Relaxed structures: Pm-3n V3Sn(100) on Pca21 ZrO2(100)

1 cell of V3Sn(100) on 1 of ZrO2(100), with [001] along [010]; the film is strained by +3.2% and +2.8% in the plane and −2.3% along its normal. The learned potential PET-MAD placed the film on the substrate, for up to three pairs of terminations. DFT then relaxed up to 6 Å on each side of the interface, with the rest of the substrate held and the rest of the film rigid, and the same atoms of each slab alone.

The slab of Pca21 ZrO2(100) alone (28 O and 14 Zr atoms), relaxed in r2SCAN+rVV10:
42
Lattice="5.0641 0 0 0 5.0854 0 0 0 32" pbc="T T F"
O 0.026 3.837 7.025
O 2.509 1.144 7.207
Zr 1.216 2.555 7.975
Zr 3.831 5.036 8.131
O 2.74 3.485 8.83
O 0.097 1.267 9.086
O 0.111 3.8 9.623
O 2.765 0.863 9.952
Zr 3.851 2.543 10.571
Zr 1.19 5.065 10.859
O 2.205 3.311 11.454
O 4.886 1.264 11.873
O 4.88 3.803 12.194
O 2.175 0.709 12.665
Zr 1.179 2.551 13.201
Zr 3.885 0.008 13.526
O 2.889 3.252 14.062
O 0.195 1.272 14.589
O 0.195 3.814 14.774
O 2.889 0.709 15.301
Zr 3.885 2.551 15.837
Zr 1.179 0.008 16.162
O 2.175 3.252 16.698
O 4.869 1.272 17.225
O 4.869 3.814 17.41
O 2.175 0.709 17.937
Zr 1.179 2.551 18.473
Zr 3.885 0.008 18.797
O 2.889 3.252 19.334
O 0.189 1.261 19.808
O 0.175 3.81 20.13
O 2.863 0.766 20.547
Zr 3.871 2.523 21.141
Zr 1.212 0.003 21.429
O 2.293 3.402 22.042
O 4.958 1.266 22.378
O 4.969 3.821 22.92
O 2.328 0.946 23.17
Zr 1.23 2.495 23.871
Zr 3.846 0.019 24.032
O 2.558 3.683 24.781
O 5.039 1.298 24.973

The strained slab of Pm-3n V3Sn(100) alone (5 Sn and 15 V atoms), relaxed in r2SCAN+rVV10:
20
Lattice="5.0641 0 0 0 5.0854 0 0 0 24" pbc="T T F"
V 2.676 2.513 6.52
Sn 3.323 5.055 7.312
V 0.756 1.254 7.647
V 0.755 3.77 7.647
V 3.076 2.512 8.631
V 1.795 5.054 9.773
Sn 0.588 2.512 10
V 4.445 5.054 9.971
V 3.142 2.511 11.176
V 0.418 1.189 12.32
V 0.416 3.833 12.322
Sn 2.952 5.053 12.323
V 2.972 2.513 13.576
Sn 0.439 2.51 14.694
V 4.239 5.054 14.735
V 1.714 5.056 14.761
V 2.97 2.515 15.912
V 0.484 0.97 16.906
V 0.482 4.045 16.912
Sn 3.011 5.055 17.381

The interface (28 O, 5 Sn, 15 V and 14 Zr atoms), relaxed in r2SCAN+rVV10:
62
Lattice="5.0641 0 0 0 5.0854 0 0 0 43.2" pbc="T T F"
O 0.026 3.837 6.668
O 2.509 1.144 6.851
Zr 1.216 2.555 7.618
Zr 3.831 5.036 7.774
O 2.74 3.485 8.473
O 0.097 1.267 8.729
O 0.111 3.8 9.267
O 2.765 0.863 9.596
Zr 3.851 2.543 10.215
Zr 1.19 5.065 10.502
O 2.205 3.311 11.098
O 4.886 1.264 11.516
O 4.88 3.803 11.838
O 2.175 0.709 12.309
Zr 1.179 2.551 12.845
Zr 3.885 0.008 13.169
O 2.889 3.252 13.705
O 0.195 1.272 14.233
O 0.195 3.814 14.417
O 2.889 0.709 14.945
Zr 3.885 2.551 15.481
Zr 1.179 0.008 15.805
O 2.175 3.252 16.341
O 4.869 1.272 16.869
O 4.869 3.814 17.053
O 2.175 0.709 17.581
Zr 1.179 2.551 18.117
Zr 3.885 0.008 18.441
O 2.889 3.252 18.977
O 0.196 1.267 19.483
O 0.175 3.815 19.722
O 2.888 0.73 20.221
Zr 3.876 2.544 20.771
Zr 1.184 5.083 21.067
O 2.199 3.289 21.578
O 4.902 1.278 22.104
O 4.954 3.878 22.457
O 2.207 0.752 22.866
Zr 1.196 2.499 23.396
Zr 3.867 0.054 23.731
O 2.924 3.35 24.071
O 4.683 1.75 24.725
V 3.035 2.635 25.86
Sn 1.672 5.059 26.081
V 0.538 2.52 26.268
V 4.2 4.753 27.242
V 1.622 3.557 28.405
V 1.571 1.111 28.535
Sn 4.103 2.264 28.455
V 4.195 4.821 29.647
V 0.43 2.245 30.863
V 2.853 2.25 30.864
Sn 1.641 4.789 30.862
V 4.173 4.783 32.054
Sn 4.169 2.241 33.174
V 1.635 1.038 33.312
V 1.635 3.448 33.31
V 4.175 4.787 34.531
V 0.361 2.245 35.509
V 2.927 2.243 35.516
Sn 1.643 4.786 35.806
V 4.175 4.778 36.557

The strained slab of Pm-3n V3Sn(100) alone (5 Sn and 15 V atoms), relaxed in r2SCAN+rVV10:
20
Lattice="5.0641 0 0 0 5.0854 0 0 0 24" pbc="T T F"
Sn 1.579 4.903 6.594
V 0.583 2.361 7.09
V 2.573 2.36 7.09
V 4.111 4.903 8.022
V 1.577 1.066 9.21
V 1.578 3.654 9.21
Sn 4.109 2.36 9.316
V 4.111 4.902 10.44
V 0.368 2.359 11.677
V 2.79 2.364 11.678
Sn 1.579 4.903 11.676
V 4.111 4.897 12.868
Sn 4.106 2.356 13.989
V 1.573 1.152 14.126
V 1.573 3.563 14.124
V 4.113 4.901 15.345
V 0.299 2.359 16.323
V 2.865 2.357 16.331
Sn 1.581 4.9 16.621
V 4.112 4.893 17.371
